Relaxed structures from a DFT study of these cases:
- an O vacancy with added N near the interface of amorphous HfO2 on amorphous InGa3Zn2O8
- an O vacancy near the interface of amorphous HfO2 on amorphous InGa3Zn2O8

They can include metastable forms and reference structures, such as a clean host or a free molecule. Learned potentials proposed many of the starting structures, and made any amorphous part.

A periodic cell (Ga30Hf40In10NO159Zn20, charge -1), relaxed in r2SCAN:
260
Lattice="11 0 0 0 11 0 0 0 25.96" pbc="T T T"
O 6.313 8.393 0.004
Ga 0.877 4.851 0.183
O 0.628 1.32 0.364
Ga 1.824 9.343 0.553
O 4.522 5.748 0.726
O 4.306 10.981 0.658
O 0.577 8.014 0.797
O 10.276 5.828 0.943
O 3.466 8.459 0.911
Zn 4.775 1.885 0.988
In 9.731 2.439 1.081
O 7.692 9.973 1.329
Zn 7.279 0.857 1.724
O 1.836 5.501 1.674
O 7.179 5.856 1.709
Zn 7.086 7.968 1.788
In 9.779 9.827 1.832
O 1.023 10.351 1.925
Ga 1.388 1.284 2.127
O 6.239 2.596 2.13
Zn 5.742 4.551 2.131
Ga 4.513 9.769 2.097
O 3.148 2.011 2.161
Ga 0.508 6.762 2.267
O 9.043 7.786 2.317
O 0.579 3.024 2.372
O 9.337 0.871 2.478
O 8.892 3.716 2.545
Ga 8.891 5.6 2.531
In 3.471 6.763 2.451
Zn 2.616 3.827 2.671
O 5.242 8.071 2.854
O 5.757 0.052 3.004
O 1.7 7.85 3.154
O 4.226 4.883 3.344
O 3.326 10.156 3.457
Zn 7.59 2.819 3.645
O 10.583 5.787 3.553
Zn 4.027 0.995 3.704
Ga 1.488 9.661 3.727
Ga 0.147 4.054 3.885
O 10.298 9.644 3.977
O 1.165 0.754 4.059
O 8.162 6.054 4.276
In 10.075 0.788 4.528
O 1.886 4.259 4.531
In 9.057 7.948 4.481
Ga 6.736 10.657 4.495
Ga 5.465 7.87 4.71
O 7.108 8.889 4.672
O 3.487 6.889 4.832
O 8.001 0.992 4.939
O 10.207 2.957 5.021
O 6.528 3.615 4.981
Ga 3.448 5.04 5.122
O 3.661 1.97 5.253
Ga 7.218 5.175 5.555
O 1.611 9.311 5.578
O 5.926 6.452 5.745
O 5.876 0.216 6.014
In 1.888 1.256 6.034
Zn 5.057 2.915 6.117
Ga 2.759 8.016 6.079
O 4.561 8.685 6.3
O 9.718 7.904 6.441
O 10.829 0.313 6.56
Zn 0.016 9.3 6.688
Ga 7.466 1.111 6.816
Ga 10.372 3.396 6.807
O 4.044 4.544 6.787
O 10.587 5.175 7.146
Ga 4.731 10.35 7.126
O 8.015 5.09 7.231
O 1.012 2.678 7.302
O 3.028 0.012 7.387
Zn 5.649 7.249 7.432
O 9.063 2.239 7.527
O 6.289 2.364 7.49
Ga 9.149 6.555 7.564
O 2.027 7.422 7.654
O 8.327 10.677 7.762
Ga 9.913 0.597 8.231
Zn 0.964 5.838 8.188
O 7.433 7.549 8.253
O 5.776 10.192 8.607
Ga 4.193 4.69 8.705
O 0.366 9.802 8.652
In 7.713 3.58 8.793
Ga 7.48 9.338 8.831
O 4.53 6.699 8.888
Ga 2.167 10.366 8.897
Zn 1.664 2.721 9.027
Zn 5.397 1.653 9.098
O 3.7 2.908 9.079
O 10.204 6.879 9.16
O 5.972 4.636 9.398
Ga 2.83 7.406 9.396
O 2.365 5.472 9.54
O 3.419 9.188 9.545
O 7.181 1.86 9.813
O 1.877 0.817 9.929
O 9.411 3.906 10.042
Ga 10.732 8.661 10.018
O 9.881 0.907 10.073
In 6.359 6.569 10.165
O 8.936 9.157 10.171
Ga 9.687 5.658 10.49
O 6.462 8.741 10.503
O 4.732 0.688 10.584
O 1.352 7.856 10.574
Ga 4.897 9.874 10.559
O 1.221 3.163 10.83
Ga 8.236 1.112 11.002
In 3.303 2.055 11.11
Zn 0.475 0.5 11.17
O 8.078 6.064 11.248
Ga 1.902 4.889 11.395
O 0.093 5.466 11.637
O 3.581 4.069 11.669
Ga 7.895 9.058 11.718
O 0.114 9.645 11.83
O 5.197 6.601 11.898
In 10.325 3.139 12.055
O 7.549 10.812 12.163
O 4.559 9.409 12.319
O 8.392 2.135 12.522
Ga 1.193 8.11 12.468
Ga 4.826 4.987 12.562
Zn 7.863 4.747 12.726
O 2.161 6.416 12.782
O 2.999 1.108 12.92
O 0.155 1.324 12.924
Zn 5.696 8.062 13.13
O 6.206 3.999 13.232
O 7.656 8.107 13.209
O 1.278 3.828 13.384
O 10.662 7.537 13.443
Zn 10.399 10.458 13.439
Zn 3.491 10.307 13.546
N 9.503 4.41 13.647
Hf 0.193 5.598 13.809
Hf 7.451 1.012 14.022
O 2.185 8.707 14.015
Hf 1.805 2.113 14.124
O 4.209 5.263 14.339
Zn 9.044 7.659 14.5
Hf 3.166 6.95 14.646
O 8.865 10.78 14.629
O 5.743 1.929 14.908
O 4.966 7.907 14.92
O 0.296 10.507 15.141
Hf 5.342 3.872 15.23
O 6.161 10.508 15.231
O 8.578 2.207 15.326
O 1.624 5.771 15.31
O 3.099 10.835 15.402
O 3.21 2.871 15.496
O 10.043 5.996 15.638
Hf 8.964 4.22 15.72
O 7.073 4.99 15.698
O 0.708 1.923 15.817
Hf 9.976 0.844 16.066
O 8.056 7.981 16.091
Hf 1.602 9.451 16.134
Hf 4.763 0.629 16.249
Hf 6.2 8.775 16.359
O 2.741 7.694 16.576
O 0.01 8.115 16.795
O 10.971 4.046 16.947
Hf 0.644 6.183 17.023
Hf 1.906 2.986 17.174
O 5.302 4.008 17.233
O 4.778 9.799 17.513
O 9.941 10.408 17.524
O 5.508 7.208 17.599
O 6.067 1.188 17.706
O 8.445 4.29 17.721
Hf 9.12 8.494 17.783
O 3.532 1.793 17.872
O 9.598 1.851 17.861
Hf 6.805 5.558 17.862
O 2.118 10.118 17.895
O 2.17 4.842 17.987
O 7.37 9.586 18.021
Hf 3.696 8.088 18.397
O 1.085 1.792 18.644
O 8.23 6.824 18.68
Hf 10.089 3.654 18.834
Hf 5.29 2.784 18.876
O 10.773 5.758 18.876
O 1.712 7.547 19.024
Hf 10.172 0.466 19.233
Hf 2.711 0.486 19.328
Hf 6.561 10.996 19.326
O 6.162 4.684 19.549
O 3.875 6.41 19.637
O 10.142 8.413 19.575
O 6.987 2.077 19.857
Hf 1.816 5.639 19.895
O 4.685 0.931 20.013
O 3.441 9.428 20.028
O 8.902 4.514 20.248
O 0.831 10.752 20.189
O 8.472 10.817 20.151
O 0.766 3.929 20.315
Hf 9.476 6.481 20.429
O 9.899 2.1 20.456
O 4.169 3.435 20.454
Hf 0.947 8.753 20.525
O 6.222 9.786 20.991
O 2.389 1.588 21.15
Hf 4.754 5.322 21.194
Hf 7.637 3.313 21.291
O 0.419 6.774 21.274
O 8.093 7.686 21.329
Hf 0.593 2.334 21.511
O 2.685 5.606 21.736
Hf 8.183 9.625 21.839
Hf 4.422 9.055 21.852
Hf 4.218 2.015 22.033
O 6.642 4.913 22.049
O 5.327 7.193 22.001
O 10.322 9.465 21.964
O 2.325 8.442 22.106
O 6.232 2.156 22.512
O 9.148 5.698 22.457
O 4.24 10.963 22.527
O 4.241 3.981 22.92
O 8.703 2.831 22.95
Hf 7.27 6.681 22.952
O 0.482 3.489 23.13
Hf 1.66 6.77 23.067
O 0.458 0.944 23.225
O 7.261 8.71 23.513
O 8.723 10.767 23.514
Hf 10.718 10.163 23.772
Hf 9.66 4.392 23.887
O 3.183 1.709 24.034
O 0.36 8.203 23.97
O 4.3 8.919 24.011
Hf 7.112 2.204 24.402
O 3.124 6.368 24.399
O 0.335 5.791 24.506
O 5.816 5.972 24.473
Hf 3.939 10.852 24.558
O 6.084 0.307 24.674
Hf 1.276 2.186 24.661
O 8.51 6.531 24.727
Hf 4.155 4.491 24.807
O 1.928 10.28 24.949
O 8.052 3.908 25.099
Hf 7.523 9.978 25.162
O 5.433 3.003 25.403
Hf 10.213 7.355 25.395
Hf 4.659 7.459 25.362
O 10.689 3.495 25.526
O 2.344 3.824 25.478
O 9.633 9.411 25.532
Zn 7.21 5.471 25.814
O 8.216 1.255 25.876

A periodic cell (Ga30Hf40In10NO159Zn20, charge +4, net moment 1 μB), relaxed in HSE06:
260
Lattice="11 0 0 0 11 0 0 0 25.96" pbc="T T T"
O 6.366 8.386 0.001
Ga 0.9 4.922 0.177
O 0.645 1.455 0.515
Ga 1.865 9.402 0.591
O 4.579 5.762 0.739
O 4.472 10.948 0.652
O 0.605 8.079 0.823
O 3.495 8.473 0.913
Zn 4.875 1.865 0.969
O 10.332 5.883 0.955
In 9.727 2.412 1.057
O 7.775 9.949 1.341
O 1.902 5.599 1.634
O 7.29 5.856 1.727
Zn 7.342 0.819 1.8
Zn 7.185 7.958 1.791
In 9.828 9.833 1.926
Zn 5.785 4.585 2.033
O 1.035 10.391 1.958
O 3.25 1.962 2.115
O 6.296 2.623 2.128
Ga 4.617 9.772 2.107
Ga 1.46 1.335 2.229
Zn 2.74 3.852 2.346
Ga 0.563 6.817 2.293
In 3.53 6.807 2.431
O 9.152 7.794 2.382
O 9.375 0.887 2.537
O 9.003 3.704 2.501
O 0.905 3.149 2.637
Ga 9.024 5.572 2.552
O 5.355 8.088 2.802
O 5.872 0.044 3.079
O 1.761 7.874 3.22
O 4.22 4.754 3.292
O 3.394 10.165 3.422
Zn 7.62 2.961 3.562
O 10.723 5.77 3.577
Zn 4.115 1.002 3.672
Ga 1.549 9.706 3.716
O 1.226 0.74 4.106
Ga 0.431 4.149 4.126
O 10.356 9.642 4.074
O 8.316 5.993 4.317
In 9.144 7.907 4.537
In 10.141 0.822 4.569
Ga 6.815 10.596 4.574
O 3.745 6.886 4.661
Ga 5.593 7.795 4.652
O 7.192 8.825 4.717
O 8.129 0.815 5.124
O 10.415 2.953 5.127
O 6.805 3.506 5.144
Ga 3.764 5.013 5.098
O 1.938 4.63 5.181
O 3.769 1.879 5.285
Ga 7.408 5.141 5.63
O 1.742 9.391 5.577
O 6.019 6.336 5.678
Ga 2.861 8.006 5.819
O 5.945 0.132 6.118
In 2.005 1.137 6.057
Zn 5.264 2.715 6.107
O 4.641 8.627 6.286
O 9.863 7.795 6.494
O 10.843 0.302 6.621
Zn 0.072 9.301 6.581
O 4.353 4.375 6.758
Ga 7.54 0.956 6.903
Ga 10.582 3.194 6.941
Zn 1.71 5.088 7.105
Ga 4.732 10.264 7.144
O 2.167 7.109 7.24
Zn 5.809 7.213 7.337
O 1.275 2.568 7.374
O 10.798 4.963 7.359
O 8.153 5.172 7.355
O 3.059 10.946 7.492
O 6.433 2.233 7.644
Ga 9.616 6.358 7.603
O 9.238 2.208 7.774
O 8.314 10.673 8.039
Ga 10.001 0.469 8.343
O 7.257 7.647 8.485
In 7.792 3.526 8.709
Ga 4.414 4.444 8.673
O 0.299 9.793 8.662
O 4.687 6.496 8.754
O 5.648 10.255 8.757
O 2.573 4.923 8.919
Ga 2.955 7.06 8.879
Ga 2.122 10.358 8.973
Ga 7.372 9.354 9.099
Zn 1.982 2.603 9.161
Zn 5.556 1.354 9.27
O 4.022 2.699 9.415
O 10.058 6.936 9.372
O 6.135 4.507 9.641
O 3.234 8.992 9.595
Ga 10.517 8.665 9.973
O 2.005 0.788 10.099
O 7.289 1.834 10.122
In 6.31 6.6 10.186
O 9.978 0.881 10.274
O 0.601 3.552 10.256
O 1.891 6.89 10.338
O 8.826 9.361 10.401
O 8.79 4.14 10.599
Ga 4.747 9.792 10.576
Ga 1.539 5.079 10.685
Ga 9.441 5.871 10.821
O 6.32 8.798 10.811
O 5.024 0.534 11.021
Ga 8.281 0.658 11.127
O 0.737 9.194 11.305
Zn 0.684 0.155 11.362
O 7.985 6.746 11.447
In 3.788 2.128 11.511
In 10.203 2.732 11.491
Zn 6.936 3.333 11.489
Ga 2.296 8.187 11.599
O 4.889 6.461 11.737
O 2.761 4.109 11.77
O 10.946 5.814 11.861
Ga 7.967 8.599 12.063
O 3.808 9.136 12.181
O 8.263 2.097 12.529
Ga 4.172 5.005 12.481
O 5.311 3.502 12.581
O 7.958 10.568 12.579
O 0.271 1.369 12.777
O 2.156 6.853 12.916
O 3.13 0.952 13.05
Zn 5.249 7.864 12.984
O 9.695 8.262 13.09
O 0.418 3.997 13.542
Hf 0.075 6.866 13.649
O 6.992 8.188 13.627
N 1.466 3.608 13.754
Zn 3.956 10.243 13.812
Zn 9.724 9.924 13.92
Hf 7.352 0.986 14.142
O 4.036 5.335 14.343
Hf 1.659 1.185 14.355
Zn 7.84 6.773 14.526
O 9.563 5.829 14.591
O 1.247 8.404 14.551
Hf 2.863 7.028 14.817
O 4.486 8.223 14.83
O 7.062 4.879 14.908
O 5.673 10.611 14.946
O 5.793 2.034 14.963
O 0.143 10.762 14.994
Hf 5.338 3.956 15.086
O 8.641 2.345 15.179
O 1.183 5.878 15.237
O 8.488 10.788 15.218
O 2.73 10.738 15.417
O 3.124 2.412 15.557
Hf 8.946 4.27 15.717
O 0.531 2.113 15.811
Hf 9.846 1.007 16.183
Hf 4.495 0.842 16.274
Hf 5.974 8.913 16.262
Hf 1.063 9.443 16.349
O 7.597 7.571 16.379
O 2.366 7.667 16.74
O 10.592 7.913 16.753
O 10.739 4.271 16.898
O 5.307 4.172 17.042
Hf 1.839 2.974 17.154
Hf 0.71 6.228 17.17
O 8.148 4.62 17.414
O 4.631 9.957 17.395
O 5.198 7.4 17.484
O 10.22 10.397 17.483
O 5.91 1.307 17.634
Hf 8.883 8.491 17.842
O 7.274 9.763 17.825
O 9.397 1.914 17.923
Hf 6.624 5.893 17.884
O 3.424 1.893 17.973
O 2.083 4.841 17.99
O 2.064 10.045 17.98
Hf 3.484 8.256 18.429
O 0.923 1.854 18.55
Hf 5.251 2.952 18.831
Hf 10.127 3.699 18.914
O 10.69 5.774 18.928
O 8.036 6.952 18.878
O 1.533 7.574 19.07
Hf 6.485 0.138 19.304
Hf 10.126 0.496 19.266
Hf 2.686 0.499 19.403
O 5.946 4.915 19.438
O 10.008 8.458 19.557
O 3.722 6.549 19.676
O 6.916 2.216 19.808
O 4.67 1.012 19.997
Hf 1.746 5.701 19.996
O 3.455 9.561 20.04
O 8.758 4.509 20.067
O 8.405 10.853 20.089
O 0.777 10.818 20.22
O 0.692 3.939 20.323
O 4.162 3.496 20.445
O 9.895 2.124 20.488
Hf 9.395 6.464 20.475
Hf 0.774 8.793 20.607
O 6.195 9.843 20.933
O 2.366 1.65 21.135
Hf 4.7 5.399 21.189
O 0.348 6.801 21.325
Hf 7.645 3.337 21.362
O 8.116 7.715 21.414
Hf 0.567 2.332 21.606
O 2.627 5.618 21.781
Hf 4.403 9.107 21.871
Hf 8.099 9.662 21.851
Hf 4.225 2.077 22.039
O 6.603 4.953 21.957
O 5.306 7.236 22.013
O 2.3 8.474 22.046
O 10.271 9.498 21.963
O 9.064 5.557 22.366
O 4.243 0.017 22.528
O 6.248 2.206 22.501
O 4.249 4.031 22.905
O 8.726 2.831 22.983
Hf 7.234 6.688 22.965
Hf 1.687 6.836 23.12
O 0.518 3.504 23.186
O 0.445 0.976 23.291
O 7.217 8.737 23.508
O 8.694 10.791 23.502
Hf 10.67 10.197 23.785
Hf 9.669 4.427 23.928
O 3.2 1.77 24.035
O 0.406 8.278 23.995
O 4.273 8.962 24.019
Hf 7.14 2.205 24.421
O 3.155 6.394 24.417
O 0.349 5.843 24.497
O 5.844 5.987 24.482
O 6.12 0.339 24.641
Hf 3.977 10.907 24.573
Hf 1.31 2.208 24.74
O 8.597 6.509 24.651
Hf 4.186 4.512 24.801
O 1.973 10.422 25.042
O 8.077 3.918 25.114
Hf 7.532 9.989 25.184
O 5.461 3.026 25.394
Hf 10.248 7.408 25.417
Hf 4.686 7.505 25.37
O 2.379 3.853 25.544
O 9.629 9.423 25.5
O 10.718 3.542 25.564
Zn 7.284 5.519 25.817
O 8.227 1.257 25.906

A periodic cell (Ga30Hf40In10NO159Zn20, charge +4, net moment 1 μB), relaxed in HSE06:
260
Lattice="11 0 0 0 11 0 0 0 25.96" pbc="T T T"
O 6.366 8.383 -0.001
Ga 0.899 4.921 0.176
O 0.646 1.457 0.515
Ga 1.865 9.403 0.588
O 4.579 5.763 0.733
O 4.474 10.95 0.65
O 0.606 8.079 0.819
O 3.495 8.473 0.909
Zn 4.873 1.867 0.971
O 10.332 5.885 0.953
In 9.726 2.412 1.057
O 7.775 9.948 1.34
O 1.902 5.599 1.632
O 7.291 5.859 1.727
Zn 7.341 0.818 1.802
Zn 7.186 7.959 1.792
In 9.826 9.832 1.929
Zn 5.783 4.588 2.028
O 1.032 10.39 1.956
O 3.251 1.964 2.122
O 6.294 2.627 2.127
Ga 4.618 9.773 2.105
Ga 1.459 1.336 2.23
Ga 0.561 6.817 2.291
Zn 2.74 3.855 2.351
In 3.529 6.811 2.429
O 9.154 7.794 2.388
O 9.374 0.886 2.538
O 9.002 3.705 2.501
O 0.903 3.148 2.636
Ga 9.024 5.574 2.554
O 5.355 8.09 2.802
O 5.873 0.045 3.085
O 1.758 7.873 3.219
O 4.223 4.762 3.291
O 3.391 10.163 3.417
Zn 7.616 2.969 3.561
O 10.723 5.769 3.576
Zn 4.111 0.998 3.676
Ga 1.546 9.705 3.715
O 1.225 0.738 4.107
Ga 0.431 4.147 4.126
O 10.357 9.641 4.078
O 8.317 5.993 4.322
In 9.148 7.906 4.544
In 10.142 0.821 4.57
Ga 6.816 10.597 4.58
O 3.746 6.895 4.663
Ga 5.595 7.797 4.652
O 7.195 8.824 4.718
O 8.132 0.813 5.132
O 10.414 2.953 5.128
O 6.804 3.508 5.146
Ga 3.772 5.024 5.097
O 1.946 4.629 5.171
O 3.774 1.845 5.306
Ga 7.409 5.143 5.636
O 1.746 9.401 5.58
O 6.018 6.338 5.681
Ga 2.866 8.015 5.828
O 5.954 0.125 6.132
In 2.002 1.109 6.068
Zn 5.264 2.709 6.108
O 4.644 8.633 6.293
O 9.867 7.794 6.506
O 10.844 0.299 6.63
Zn 0.078 9.299 6.592
O 4.359 4.374 6.753
Ga 7.545 0.958 6.911
Ga 10.584 3.189 6.942
Zn 1.71 5.076 7.09
O 2.159 7.113 7.237
Ga 4.734 10.268 7.157
Zn 5.808 7.221 7.34
O 1.282 2.566 7.366
O 10.801 4.959 7.354
O 8.156 5.175 7.362
O 3.056 10.929 7.519
O 6.437 2.236 7.647
Ga 9.623 6.356 7.616
O 9.245 2.206 7.784
O 8.317 10.675 8.05
Ga 10.004 0.467 8.358
O 7.258 7.651 8.487
In 7.795 3.527 8.713
Ga 4.423 4.435 8.669
O 0.305 9.799 8.676
O 4.691 6.501 8.757
O 5.644 10.264 8.776
O 2.585 4.933 8.904
Ga 2.936 6.991 8.877
Ga 2.127 10.355 9.008
Ga 7.38 9.356 9.105
Zn 1.984 2.604 9.152
Zn 5.555 1.362 9.283
O 4.021 2.693 9.405
O 10.075 6.926 9.39
O 6.134 4.505 9.646
O 3.223 8.988 9.663
Ga 10.531 8.663 9.985
O 2.005 0.8 10.121
O 7.29 1.841 10.123
O 0.607 3.56 10.236
In 6.315 6.599 10.186
O 9.978 0.889 10.296
O 1.869 6.878 10.34
O 8.841 9.352 10.399
O 8.792 4.142 10.6
Ga 4.764 9.807 10.594
Ga 1.54 5.068 10.723
Ga 9.459 5.865 10.843
O 6.337 8.807 10.812
O 5.024 0.553 11.051
Ga 8.278 0.681 11.149
O 0.753 9.201 11.315
Zn 0.682 0.166 11.391
O 7.994 6.74 11.446
In 3.747 2.128 11.513
In 10.209 2.757 11.483
Zn 6.927 3.334 11.497
Ga 2.338 8.206 11.56
O 2.795 4.107 11.741
O 4.902 6.471 11.743
O 10.955 5.759 11.914
Ga 7.973 8.597 12.046
O 3.845 9.142 12.204
O 8.223 2.092 12.55
Ga 4.171 5.014 12.475
O 5.329 3.525 12.617
O 7.971 10.565 12.584
O 0.286 1.407 12.796
O 2.184 6.884 12.903
Zn 5.269 7.865 13.001
O 3.083 0.952 13.054
O 9.704 8.269 13.069
Hf 0.108 6.924 13.639
O 7.017 8.195 13.623
N 10.758 3.73 13.753
Zn 3.963 10.278 13.79
O 0.878 3.853 13.873
Zn 9.665 9.928 13.912
Hf 7.308 0.975 14.152
O 4.04 5.327 14.345
Hf 1.636 1.132 14.405
Zn 7.882 6.794 14.526
O 9.613 5.863 14.602
O 1.274 8.421 14.551
Hf 2.886 7.034 14.81
O 7.133 4.881 14.858
O 4.525 8.189 14.853
O 5.647 10.61 14.937
O 5.726 2.029 14.955
Hf 5.404 3.981 15.027
O 0.094 10.721 15.006
O 8.565 2.308 15.22
O 1.192 5.896 15.214
O 8.427 10.749 15.228
O 2.716 10.699 15.416
O 3.001 2.377 15.521
Hf 8.993 4.247 15.672
O 0.464 2.038 15.847
Hf 9.783 0.96 16.205
Hf 4.465 0.845 16.28
Hf 5.978 8.916 16.268
O 7.602 7.567 16.378
Hf 1.054 9.426 16.358
O 2.372 7.662 16.738
O 10.595 7.908 16.753
O 10.791 4.242 16.888
O 5.359 4.172 16.995
Hf 1.782 2.971 17.139
Hf 0.72 6.218 17.159
O 8.217 4.63 17.382
O 4.624 9.96 17.39
O 5.218 7.405 17.503
O 10.191 10.38 17.513
O 5.899 1.302 17.62
Hf 8.887 8.491 17.847
O 7.272 9.761 17.837
O 3.415 1.91 17.945
O 9.385 1.906 17.937
Hf 6.651 5.887 17.859
O 2.089 4.843 17.985
O 2.054 10.056 17.978
Hf 3.488 8.252 18.431
O 0.921 1.847 18.57
Hf 5.248 2.961 18.806
Hf 10.099 3.704 18.902
O 10.68 5.775 18.907
O 8.039 6.947 18.875
O 1.531 7.574 19.064
Hf 6.477 0.141 19.303
Hf 10.12 0.5 19.285
Hf 2.673 0.512 19.395
O 5.939 4.92 19.405
O 10.008 8.453 19.562
O 3.719 6.552 19.672
O 6.905 2.221 19.795
O 4.657 1.013 19.982
Hf 1.741 5.699 19.987
O 3.443 9.561 20.037
O 8.738 4.517 20.056
O 8.395 10.862 20.1
O 0.775 10.82 20.23
O 0.672 3.948 20.314
O 4.169 3.498 20.432
O 9.877 2.137 20.496
Hf 9.395 6.465 20.471
Hf 0.779 8.793 20.604
O 6.187 9.844 20.931
O 2.361 1.664 21.132
Hf 4.7 5.4 21.174
O 0.348 6.799 21.318
Hf 7.646 3.328 21.358
O 8.113 7.713 21.41
Hf 0.562 2.345 21.602
O 2.625 5.613 21.771
O 6.602 4.951 21.939
Hf 4.397 9.107 21.867
Hf 8.094 9.66 21.851
Hf 4.223 2.079 22.03
O 5.303 7.235 22.007
O 2.299 8.47 22.045
O 10.267 9.498 21.96
O 9.063 5.552 22.359
O 4.238 0.019 22.522
O 6.248 2.204 22.494
O 4.25 4.03 22.896
O 8.722 2.832 22.986
Hf 7.231 6.684 22.957
Hf 1.685 6.83 23.114
O 0.516 3.51 23.184
O 0.439 0.979 23.287
O 7.216 8.732 23.507
O 8.691 10.789 23.5
Hf 10.667 10.197 23.78
Hf 9.664 4.43 23.93
O 3.199 1.772 24.03
O 0.406 8.278 23.99
O 4.274 8.964 24.016
Hf 7.139 2.204 24.419
O 3.156 6.393 24.41
O 0.349 5.842 24.495
O 5.844 5.986 24.476
O 6.119 0.337 24.636
O 8.599 6.503 24.645
Hf 3.978 10.91 24.569
Hf 1.308 2.207 24.737
Hf 4.185 4.51 24.793
O 1.974 10.425 25.04
O 8.072 3.918 25.116
Hf 7.53 9.986 25.182
O 5.457 3.024 25.39
Hf 10.249 7.409 25.413
Hf 4.685 7.505 25.365
O 2.377 3.854 25.538
O 9.627 9.421 25.495
O 10.715 3.542 25.562
Zn 7.282 5.523 25.816
O 8.224 1.257 25.906
